Relaxed structures from a DFT study of MoO adsorbed on Si-terminated hexagonal MoSi2(10-11)

They can include metastable forms and reference structures, such as a clean host or a free molecule. Learned potentials proposed many of the starting structures, and made any amorphous part.

A slab (Mo19OSi42), relaxed in rev-vdW-DF2 with the first 27 atoms held:
62
Lattice="10.3614 0 0 -1.1248 10.3002 0 0 0 22.5" pbc="T T F"
Si 4.466 0.665 6
Si 9.451 2.389 6.018
Si 7.545 4.098 6
Si 2.169 5.822 6.018
Si 0.262 7.532 6
Si 5.248 9.255 6.018
Si 1.502 1.751 6.596
Si 4.58 5.184 6.596
Si 7.659 8.617 6.596
Si 7.383 1.099 7.139
Mo 5.476 2.832 7.148
Si 0.1 4.532 7.139
Mo 8.555 6.265 7.148
Si 3.179 7.965 7.139
Mo 1.273 9.699 7.148
Mo 9.818 0.487 7.717
Mo 2.536 3.92 7.717
Mo 5.614 7.354 7.717
Si 3.408 1.566 8.296
Mo 8.417 3.292 8.287
Si 6.487 4.999 8.296
Mo 1.134 6.726 8.287
Si -0.796 8.433 8.296
Mo 4.213 10.159 8.287
Si 0.491 2.657 8.839
Si 3.57 6.09 8.839
Si 6.649 9.524 8.839
Si 1.396 0.371 9.385
Si 6.355 2.102 9.422
Si 4.468 3.802 9.364
Si 9.438 5.537 9.427
Si 7.547 7.243 9.377
Si 2.168 8.969 9.426
Si 8.758 1.486 10.074
Si 1.475 4.904 10.072
Si 4.578 8.342 10.086
Mo 2.351 2.552 10.482
Mo 5.423 5.984 10.484
Mo 8.502 9.434 10.489
Si 4.256 0.797 10.583
Si 7.355 4.257 10.583
Si 0.071 7.722 10.572
Mo 2.497 7.049 11.137
Mo 6.711 0.205 11.173
Mo 9.785 3.627 11.178
Mo 5.274 3.028 11.626
Mo 8.332 6.486 11.611
Mo 1.071 9.918 11.643
Si 0.288 1.267 11.829
Si 3.408 4.734 11.822
Si 6.448 8.13 11.877
Si 0.36 5.907 12.232
Si 7.699 2.409 12.272
Si 3.455 9.013 12.34
Si 1.443 3.616 12.808
Si 6.33 5.137 12.835
Si 9.362 8.611 12.831
Si 8.731 0.02 12.858
Si 2.796 1.761 12.929
Si 4.598 6.836 12.887
Mo 5.09 0.892 13.332
O 5.829 1.006 14.853

A slab (Mo19OSi42), relaxed in rev-vdW-DF2 with the first 27 atoms held:
62
Lattice="10.3614 0 0 -1.1248 10.3002 0 0 0 22.5" pbc="T T F"
Si 4.466 0.665 6
Si 9.451 2.389 6.018
Si 7.545 4.098 6
Si 2.169 5.822 6.018
Si 0.262 7.532 6
Si 5.248 9.255 6.018
Si 1.502 1.751 6.596
Si 4.58 5.184 6.596
Si 7.659 8.617 6.596
Si 7.383 1.099 7.139
Mo 5.476 2.832 7.148
Si 0.1 4.532 7.139
Mo 8.555 6.265 7.148
Si 3.179 7.965 7.139
Mo 1.273 9.699 7.148
Mo 9.818 0.487 7.717
Mo 2.536 3.92 7.717
Mo 5.614 7.354 7.717
Si 3.408 1.566 8.296
Mo 8.417 3.292 8.287
Si 6.487 4.999 8.296
Mo 1.134 6.726 8.287
Si -0.796 8.433 8.296
Mo 4.213 10.159 8.287
Si 0.491 2.657 8.839
Si 3.57 6.09 8.839
Si 6.649 9.524 8.839
Si 1.381 0.374 9.386
Si 6.367 2.137 9.438
Si 4.46 3.803 9.388
Si 9.445 5.535 9.428
Si 7.546 7.235 9.367
Si 2.15 8.952 9.419
Si 8.761 1.495 10.085
Si 1.502 4.917 10.08
Si 4.536 8.343 10.109
Mo 2.382 2.555 10.502
Mo 5.429 5.98 10.476
Mo 8.462 9.424 10.509
Si 4.22 0.776 10.55
Si 7.36 4.25 10.589
Si 0.053 7.702 10.586
Mo 6.671 0.224 11.149
Mo 9.823 3.631 11.166
Mo 2.508 7.07 11.187
Mo 8.344 6.471 11.6
Mo 1.025 9.896 11.634
Mo 5.301 3.093 11.699
Si 3.386 4.728 11.819
Si 6.472 8.121 11.807
Si 0.184 1.216 11.887
Si 0.397 5.886 12.241
Si 3.439 9.279 12.408
Si 7.867 2.738 12.503
Si 1.488 3.492 12.839
Si 6.301 5.245 12.826
Si 4.58 6.947 12.836
Si 2.849 1.575 12.925
Si 9.333 8.592 12.851
Si 8.704 0.023 13.01
Mo 6.281 1.096 13.307
O 4.429 1.992 13.401

A slab (Mo19OSi42), relaxed in rev-vdW-DF2 with the first 27 atoms held:
62
Lattice="10.3614 0 0 -1.1248 10.3002 0 0 0 22.5" pbc="T T F"
Si 4.466 0.665 6
Si 9.451 2.389 6.018
Si 7.545 4.098 6
Si 2.169 5.822 6.018
Si 0.262 7.532 6
Si 5.248 9.255 6.018
Si 1.502 1.751 6.596
Si 4.58 5.184 6.596
Si 7.659 8.617 6.596
Si 7.383 1.099 7.139
Mo 5.476 2.832 7.148
Si 0.1 4.532 7.139
Mo 8.555 6.265 7.148
Si 3.179 7.965 7.139
Mo 1.273 9.699 7.148
Mo 9.818 0.487 7.717
Mo 2.536 3.92 7.717
Mo 5.614 7.354 7.717
Si 3.408 1.566 8.296
Mo 8.417 3.292 8.287
Si 6.487 4.999 8.296
Mo 1.134 6.726 8.287
Si -0.796 8.433 8.296
Mo 4.213 10.159 8.287
Si 0.491 2.657 8.839
Si 3.57 6.09 8.839
Si 6.649 9.524 8.839
Si 4.505 3.773 9.343
Si 1.39 0.379 9.391
Si 6.395 2.065 9.402
Si 9.406 5.54 9.421
Si 7.534 7.247 9.387
Si 2.163 8.966 9.405
Si 1.403 4.901 10.032
Si 8.803 1.472 10.081
Si 4.576 8.336 10.079
Mo 2.416 2.574 10.543
Mo 5.416 5.945 10.496
Mo 8.506 9.416 10.488
Si 4.297 0.801 10.553
Si 7.391 4.223 10.56
Si 0.035 7.688 10.562
Mo 6.716 0.166 11.185
Mo 9.83 3.606 11.205
Mo 2.458 7.118 11.153
Si 3.365 4.811 11.429
Mo 5.309 2.996 11.636
Mo 8.312 6.455 11.63
Mo 1.056 9.892 11.634
Si 0.266 1.218 11.892
Si 6.445 8.09 11.947
Si 7.703 2.362 12.245
Si 0.334 5.917 12.272
Si 3.483 9.31 12.252
Si 6.338 5.057 12.823
Si 4.438 6.857 12.758
Si 9.345 8.578 12.829
Si 8.767 0.005 12.875
Si 3.086 1.454 12.943
Si 1.314 3.573 12.892
Mo 3.639 3.725 13.491
O 4.883 5.568 13.888

A slab (Mo19OSi42), relaxed in rev-vdW-DF2 with the first 27 atoms held:
62
Lattice="10.3614 0 0 -1.1248 10.3002 0 0 0 22.5" pbc="T T F"
Si 4.466 0.665 6
Si 9.451 2.389 6.018
Si 7.545 4.098 6
Si 2.169 5.822 6.018
Si 0.262 7.532 6
Si 5.248 9.255 6.018
Si 1.502 1.751 6.596
Si 4.58 5.184 6.596
Si 7.659 8.617 6.596
Si 7.383 1.099 7.139
Mo 5.476 2.832 7.148
Si 0.1 4.532 7.139
Mo 8.555 6.265 7.148
Si 3.179 7.965 7.139
Mo 1.273 9.699 7.148
Mo 9.818 0.487 7.717
Mo 2.536 3.92 7.717
Mo 5.614 7.354 7.717
Si 3.408 1.566 8.296
Mo 8.417 3.292 8.287
Si 6.487 4.999 8.296
Mo 1.134 6.726 8.287
Si -0.796 8.433 8.296
Mo 4.213 10.159 8.287
Si 0.491 2.657 8.839
Si 3.57 6.09 8.839
Si 6.649 9.524 8.839
Si 1.393 0.372 9.366
Si 6.369 2.103 9.438
Si 4.468 3.81 9.372
Si 9.434 5.548 9.418
Si 7.547 7.243 9.376
Si 2.165 8.962 9.416
Si 1.475 4.915 10.082
Si 4.576 8.341 10.08
Si 8.765 1.505 10.159
Mo 2.324 2.552 10.499
Mo 5.438 5.991 10.458
Mo 8.503 9.442 10.479
Si 4.295 0.831 10.564
Si 7.349 4.243 10.611
Si 0.077 7.703 10.593
Mo 6.711 0.158 11.176
Mo 9.771 3.675 11.161
Mo 2.516 7.049 11.173
Mo 5.234 3.083 11.616
Mo 8.337 6.506 11.619
Mo 1.097 9.873 11.577
Si 6.497 8.164 11.846
Si 0.426 1.213 11.887
Si 3.321 4.674 11.862
Si 0.395 5.84 12.228
Si 3.489 9.263 12.225
Si 7.55 2.403 12.407
Si 3.291 1.684 12.768
Si 6.316 5.185 12.814
Si 4.533 6.824 12.791
Si 9.364 8.629 12.818
Si 8.769 0.117 12.868
Si 1.364 3.421 12.886
Mo 9.599 2.375 13.802
O 9.586 2.455 15.5

A slab (Mo19OSi42), relaxed in rev-vdW-DF2 with the first 27 atoms held:
62
Lattice="10.3614 0 0 -1.1248 10.3002 0 0 0 22.5" pbc="T T F"
Si 4.466 0.665 6
Si 9.451 2.389 6.018
Si 7.545 4.098 6
Si 2.169 5.822 6.018
Si 0.262 7.532 6
Si 5.248 9.255 6.018
Si 1.502 1.751 6.596
Si 4.58 5.184 6.596
Si 7.659 8.617 6.596
Si 7.383 1.099 7.139
Mo 5.476 2.832 7.148
Si 0.1 4.532 7.139
Mo 8.555 6.265 7.148
Si 3.179 7.965 7.139
Mo 1.273 9.699 7.148
Mo 9.818 0.487 7.717
Mo 2.536 3.92 7.717
Mo 5.614 7.354 7.717
Si 3.408 1.566 8.296
Mo 8.417 3.292 8.287
Si 6.487 4.999 8.296
Mo 1.134 6.726 8.287
Si -0.796 8.433 8.296
Mo 4.213 10.159 8.287
Si 0.491 2.657 8.839
Si 3.57 6.09 8.839
Si 6.649 9.524 8.839
Si 1.386 0.37 9.375
Si 6.371 2.09 9.405
Si 4.482 3.806 9.369
Si 9.453 5.539 9.438
Si 7.546 7.239 9.364
Si 2.13 8.964 9.419
Si 8.785 1.466 10.066
Si 1.477 4.922 10.104
Si 4.54 8.346 10.097
Mo 2.343 2.559 10.476
Si 7.376 4.246 10.51
Mo 8.515 9.418 10.458
Si 4.279 0.829 10.58
Mo 5.39 5.984 10.564
Si 0.062 7.662 10.63
Mo 6.713 0.197 11.151
Mo 9.786 3.585 11.158
Mo 2.457 7.034 11.315
Mo 5.313 2.988 11.592
Mo 8.325 6.487 11.602
Mo 1.052 9.933 11.623
Si 0.322 1.289 11.843
Si 3.468 4.585 11.78
Si 6.523 8.175 11.799
Si 7.718 2.377 12.209
Si 3.451 9.339 12.272
Si 0.165 5.776 12.528
Si 6.564 4.955 12.717
Si 3.19 1.789 12.816
Si 9.366 8.605 12.827
Si 7.634 10.292 12.822
Si 1.436 3.571 12.855
Si 4.543 7.172 12.857
Mo 2.413 5.86 13.502
O 4.07 6.584 14.342
